Relaxed surfaces of V2Li3Sb4 (P63/mmc)

Miller indices refer to the conventional cell with roughly a = 8.7 Å, c = 5.4 Å. A slab's termination, or an adsorbate's site, needn't be the most stable one. Unless it was free, the lattice is the bulk crystal's, which may come from another functional.

A (10-10) slab (12 Li, 16 Sb and 8 V atoms), relaxed in r2SCAN with the first 14 atoms held:
36
Lattice="5.5627 0 0 0 8.6834 0 0 0 29.6062" pbc="T T F"
Sb 1.379 0 12.296
V 4.174 0 12.296
Sb 1.391 4.342 12.483
Sb 4.173 2.332 13.643
Sb 4.173 6.351 13.643
Li 2.778 0 14.8
Li 5.559 0 14.806
V 0.018 4.342 14.803
V 2.799 4.342 14.803
Sb 1.391 2.332 15.963
Sb 1.391 6.351 15.963
Sb 4.173 4.342 17.124
V 1.393 0 17.31
Sb 4.161 0 17.31
Li 2.823 4.342 7.203
Sb 1.395 2.211 8.316
Sb 1.395 6.472 8.316
V 1.27 0 9.593
Sb 4.069 0 9.587
Sb 4.233 4.342 9.603
V 1.442 4.342 9.83
Li 2.789 2.199 11.039
Li 5.539 2.222 11.032
Li 2.789 6.484 11.039
Li 5.539 6.461 11.032
Li 0.007 2.199 18.567
Li 2.757 2.223 18.574
Li 0.007 6.484 18.567
Li 2.757 6.461 18.574
V 4.223 4.342 19.776
Sb 1.285 0 20.019
V 4.049 0 20.012
Sb 1.45 4.342 20.003
Sb 4.171 2.211 21.29
Sb 4.171 6.472 21.29
Li 0.037 4.342 22.403

A (11-20) slab (18 Li, 24 Sb and 12 V atoms), relaxed in r2SCAN:
54
Lattice="5.5627 0 0 0 15.04 0 0 0 27.5797" pbc="T T F"
Li 5.448 4.113 7.359
Li 2.666 10.928 7.359
Sb 3.969 6.409 7.526
Sb 1.188 8.631 7.526
Sb 4.23 2.397 9.183
Sb 1.448 12.644 9.183
Sb 1.527 5.224 9.414
Sb 4.308 9.817 9.414
V 1.447 2.565 9.481
V 0.005 7.448 9.509
V 2.787 7.592 9.508
V 4.228 12.476 9.481
Li 2.838 0.011 9.552
Li 0.056 15.03 9.556
Li 0 3.778 11.542
Sb 4.157 6.378 11.509
Sb 1.376 8.662 11.509
Li 2.781 11.262 11.542
Li 2.837 3.713 11.584
Li 0.055 11.327 11.584
Sb 1.426 1.178 11.784
Sb 4.206 13.862 11.784
V 0.073 0.002 13.79
Sb 4.212 2.321 13.79
Sb 1.383 4.986 13.79
V 4.169 4.993 13.79
Li 0.002 7.524 13.79
Li 2.783 7.516 13.79
V 1.387 10.048 13.79
Sb 4.164 10.054 13.79
Sb 1.43 12.72 13.79
V 2.854 15.038 13.79
Sb 1.426 1.178 15.795
Sb 4.206 13.862 15.795
Li 2.837 3.713 15.996
Li 0 3.778 16.037
Li 0.055 11.327 15.996
Li 2.781 11.262 16.037
Sb 4.157 6.378 16.071
Sb 1.376 8.662 16.071
Li 2.838 0.011 18.028
Li 0.056 15.03 18.024
V 1.447 2.565 18.099
V 0.005 7.448 18.071
V 2.787 7.592 18.071
V 4.228 12.476 18.098
Sb 1.527 5.224 18.165
Sb 4.308 9.817 18.166
Sb 4.23 2.397 18.397
Sb 1.448 12.644 18.397
Sb 3.969 6.409 20.054
Sb 1.188 8.631 20.053
Li 5.448 4.113 20.221
Li 2.666 10.928 20.221

A (10-11) slab (18 Li, 24 Sb and 12 V atoms, net moment 0.7 μB), relaxed in r2SCAN with the first 18 atoms held:
54
Lattice="8.6834 0 0 4.3417 9.3538 0 0 0 26.5506" pbc="T T F"
Sb 8.683 0.098 11.752
Sb 8.683 9.309 11.872
Li 2.168 1.936 12.132
Li 6.515 1.936 12.132
Li 4.342 6.612 12.133
V 8.683 6.627 12.148
Sb 8.683 3.924 12.396
Sb 4.342 3.767 12.497
Sb 6.674 6.511 13.942
Sb 10.693 6.511 13.942
V 8.683 1.76 13.999
Li 2.174 3.593 14.366
Li 6.51 3.593 14.366
Li 4.342 8.271 14.365
V 8.683 8.281 14.384
V 4.342 5.429 14.744
Sb 2.332 0.677 14.798
Sb 6.351 0.677 14.798
Sb 8.683 5.728 7.137
Li 4.342 3.368 7.413
Sb 4.342 6.198 7.429
Li 6.817 7.865 7.487
Li 10.55 7.865 7.487
V 8.683 3.293 7.832
Sb 4.342 0.613 8.125
Sb 8.683 0.654 8.08
Sb 2.04 3.144 9.468
Sb 6.643 3.144 9.468
V 4.342 7.769 9.484
Li 2.218 0.196 9.917
Li 6.466 0.196 9.917
Li 4.342 4.929 9.918
V 8.683 4.92 9.853
V 4.342 2.112 10.303
Sb 6.67 6.656 10.296
Sb 10.697 6.656 10.296
Sb 8.683 3.388 16.107
Sb 4.342 3.255 16.278
Li 8.683 0.608 16.6
Li 6.514 5.27 16.559
Li 10.853 5.27 16.559
V 4.342 0.625 16.781
Sb 8.683 7.209 16.9
Sb 4.342 6.95 17.047
V 8.683 4.865 18.185
Sb 2.297 0.546 18.655
Sb 6.387 0.546 18.655
V 4.342 2.455 18.93
Li 6.688 6.991 18.947
Li 10.679 6.991 18.947
V 4.342 8.722 18.869
Li 8.683 2.243 19.084
Sb 2.222 4.077 19.188
Sb 6.461 4.077 19.188

A (10-12) slab (30 Li, 40 Sb and 20 V atoms, net moment 0.7 μB), relaxed in r2SCAN:
90
Lattice="8.6834 0 0 0 16.0358 0 0 0 27.6042" pbc="T T F"
Li 6.598 4.638 7.157
Li 6.611 12.392 7.28
Sb 6.734 15.179 7.814
Sb 2.191 15.561 7.844
Sb 4.43 6.252 8.055
Sb 8.517 6.286 8.244
Li 4.612 1.037 8.274
Li 0.077 9.107 8.417
V 4.375 14.256 8.446
V 8.678 0.921 8.612
V 4.329 8.924 8.68
Sb 4.244 11.612 8.703
Sb 8.575 11.779 9.132
Sb 6.709 2.659 9.234
V 4.38 3.911 9.232
Sb 2.158 2.427 9.258
Li 2.141 5.472 9.679
Li 2.136 13.319 9.753
Li 6.504 5.468 9.948
Li 6.385 13.234 9.972
Sb 2.282 8.397 10.279
Sb 6.39 8.403 10.265
V 8.68 7.096 10.722
Sb 8.559 15.235 10.667
Sb 4.339 15.09 10.855
V 0.013 1.91 11.115
Li 4.428 1.905 11.124
V 4.32 10.004 11.112
Li 0.026 9.91 11.2
V 8.663 12.729 11.629
Sb 0.031 4.576 11.674
Sb 4.299 4.738 11.691
Sb 6.362 11.429 12.127
Sb 2.309 11.501 12.068
Li 6.536 6.432 12.485
Li 2.145 6.456 12.458
Li 2.134 14.439 12.471
Li 6.528 14.376 12.552
Sb 6.678 1.321 12.845
Sb 2.006 1.284 12.857
Sb 4.348 8.273 13.24
V 4.339 0.054 13.35
Sb 8.651 8.076 13.365
Li 4.309 2.885 13.812
V 4.287 10.913 13.848
Li 8.637 10.899 13.799
V 0.01 2.876 13.886
V 4.331 5.755 14.22
Sb 0.059 13.726 14.17
Sb 4.381 13.55 14.272
Sb 1.992 4.505 14.712
Sb 6.696 4.49 14.678
Li 6.532 7.403 15.028
Li 2.143 7.453 15.041
Li 6.617 15.57 14.989
Li 2.25 15.252 15.225
Sb 2.255 10.328 15.429
Sb 6.302 10.291 15.524
Sb 4.334 1.01 15.916
Sb 0.091 1.181 16.003
V 8.657 9.06 15.977
Li 4.421 3.915 16.453
Li 0.093 11.855 16.468
V 4.228 11.912 16.535
V 8.672 3.897 16.571
Sb 4.328 6.774 16.69
V 8.641 14.65 16.71
Sb 0.027 6.564 16.837
Sb 6.348 13.442 16.906
Li 6.555 0.4 17.648
Sb 2.193 13.467 17.625
Li 6.526 8.362 17.66
Li 2.294 8.764 17.738
Li 2.073 0.289 18.003
V 4.344 1.946 18.325
Sb 2.075 3.303 18.329
Sb 6.667 3.253 18.422
Sb 8.58 9.921 18.485
Sb 4.53 10.311 18.767
V 4.543 13.108 18.986
V 8.664 5.02 19.118
V 4.357 7.623 19.116
Li 4.388 4.807 19.257
Li 0.269 12.47 19.404
Sb 7.138 14.53 19.596
Sb 2.052 6.57 19.678
Sb 6.592 6.582 19.912
Sb 4.514 15.762 19.89
Li 6.737 1.311 20.395
Li 6.629 9.404 20.363
